Relaxed structures: P21/c As2Se3(010) on Pnma SnS(100)

1 cell of As2Se3(010) on 3 of SnS(100), with [100] along [001]; the film is strained by +2.8% and −2.0% in the plane and +0.3% along its normal. The learned potential PET-MAD placed the film on the substrate, for up to three pairs of terminations. DFT then relaxed up to 6 Å on each side of the interface, with the rest of the substrate held and the rest of the film rigid, and the same atoms of each slab alone.

The interface (20 As, 24 S, 30 Se and 24 Sn atoms), relaxed in r2SCAN+rVV10:
98
Lattice="0 4.4259 0 -11.8867 0 0 0 0 60.48" pbc="T T F"
Sn -8.92 3.968 7.506
Sn -4.958 3.968 7.506
Sn -0.996 3.968 7.506
S -10.901 2.235 7.87
S -6.939 2.235 7.87
S -2.977 2.235 7.87
S -8.922 0.009 10.07
S -4.96 0.009 10.07
S -0.997 0.009 10.07
Sn -10.906 1.739 10.419
Sn -6.944 1.739 10.419
Sn -2.982 1.739 10.419
Sn -8.915 2.769 13.117
Sn -4.953 2.769 13.117
Sn -0.991 2.769 13.117
S -10.896 0.069 13.463
S -6.934 0.069 13.463
S -2.972 0.069 13.463
S -8.915 2.282 15.707
S -4.953 2.282 15.707
S -0.991 2.282 15.707
Sn -10.896 0.557 16.053
Sn -6.934 0.557 16.053
Sn -2.972 0.557 16.053
Sn -8.915 3.869 18.698
Sn -4.953 3.869 18.698
Sn -0.991 3.869 18.698
S -10.896 2.144 19.045
S -6.934 2.144 19.045
S -2.972 2.144 19.045
S -8.915 4.356 21.289
S -4.953 4.356 21.289
S -0.991 4.356 21.289
Sn -10.896 1.656 21.635
Sn -6.934 1.656 21.635
Sn -2.972 1.656 21.635
Sn -8.905 2.733 24.296
Sn -4.949 2.731 24.305
Sn -0.99 2.734 24.294
S -10.89 0.038 24.622
S -2.97 0.039 24.645
S -6.927 0.037 24.672
S -8.896 2.243 26.871
S -4.955 2.246 26.88
S -0.985 2.256 26.868
Sn -10.902 0.499 27.188
Sn -6.924 0.51 27.228
Sn -2.95 0.503 27.212
Se -10.505 2.428 29.913
Se -3.509 2.422 30.016
As -8.733 3.982 30.454
As -5.267 3.995 30.583
Se -1.056 0.304 31.043
Se -7.014 2.545 31.446
As -11.258 1.736 32.086
As -2.71 1.7 32.157
Se -9.499 0.192 32.64
Se -4.497 0.186 32.791
Se -0.703 4.097 34.794
Se -7.275 4.063 35.097
As -2.364 2.533 35.653
Se -9.893 1.721 35.901
As -5.645 2.481 35.89
As -11.581 0.278 36.9
Se -3.949 3.914 36.892
As -8.317 0.326 37.139
Se -1.319 1.857 37.699
Se -6.651 1.885 38
Se -10.226 2.076 39.799
Se -3.662 2.117 40.095
As -8.568 3.643 40.657
Se -1.041 0.047 40.903
As -5.295 3.692 40.895
As -11.233 1.481 41.91
Se -6.989 2.251 41.896
As -2.625 1.433 42.143
Se -9.601 4.329 42.705
Se -4.288 4.297 43.004
Se -0.703 4.097 44.804
Se -7.275 4.063 45.106
As -2.364 2.533 45.662
Se -9.893 1.721 45.91
As -5.645 2.481 45.9
As -11.581 0.278 46.91
Se -3.949 3.914 46.901
As -8.317 0.326 47.148
Se -1.319 1.857 47.709
Se -6.651 1.885 48.01
Se -10.185 2.301 49.902
Se -3.565 2.322 50.108
As -8.505 3.856 50.74
As -5.219 3.904 50.892
Se -0.958 0.236 51.047
Se -6.9 2.452 51.896
As -11.147 1.68 52.015
As -2.592 1.657 52.186
Se -9.489 0.105 52.81
Se -4.256 0.088 52.994

The strained slab of P21/c As2Se3(010) alone (20 As and 30 Se atoms), relaxed in r2SCAN+rVV10:
50
Lattice="0 4.4259 0 -11.8867 0 0 0 0 38.4" pbc="T T F"
Se -10.292 2.288 7.615
Se -3.589 2.302 7.805
As -8.603 3.822 8.402
As -5.28 3.848 8.583
Se -1.018 0.214 8.701
Se -6.97 2.424 9.581
As -11.234 1.655 9.723
As -2.624 1.602 9.872
Se -9.562 0.088 10.474
Se -4.335 0.071 10.688
Se -0.764 4.033 12.594
Se -7.337 3.999 12.896
As -2.426 2.469 13.452
Se -9.955 1.657 13.7
As -5.707 2.417 13.69
As -11.643 0.214 14.7
Se -4.011 3.851 14.691
As -8.379 0.262 14.938
Se -1.381 1.793 15.499
Se -6.713 1.821 15.8
Se -10.288 2.013 17.599
Se -3.724 2.054 17.895
As -8.63 3.579 18.456
As -5.357 3.629 18.695
Se -1.103 4.409 18.703
As -11.295 1.417 19.709
Se -7.05 2.188 19.696
As -2.687 1.37 19.943
Se -9.663 4.265 20.505
Se -4.35 4.233 20.804
Se -0.764 4.033 22.603
Se -7.337 3.999 22.906
As -2.426 2.469 23.462
Se -9.955 1.657 23.71
As -5.707 2.417 23.7
As -11.643 0.214 24.709
Se -4.011 3.851 24.701
As -8.379 0.262 24.948
Se -1.381 1.793 25.509
Se -6.713 1.821 25.81
Se -10.247 2.238 27.701
Se -3.627 2.258 27.908
As -8.567 3.792 28.54
As -5.281 3.84 28.692
Se -1.019 0.173 28.847
Se -6.962 2.389 29.695
As -11.209 1.617 29.814
As -2.654 1.594 29.986
Se -9.551 0.041 30.61
Se -4.318 0.025 30.794
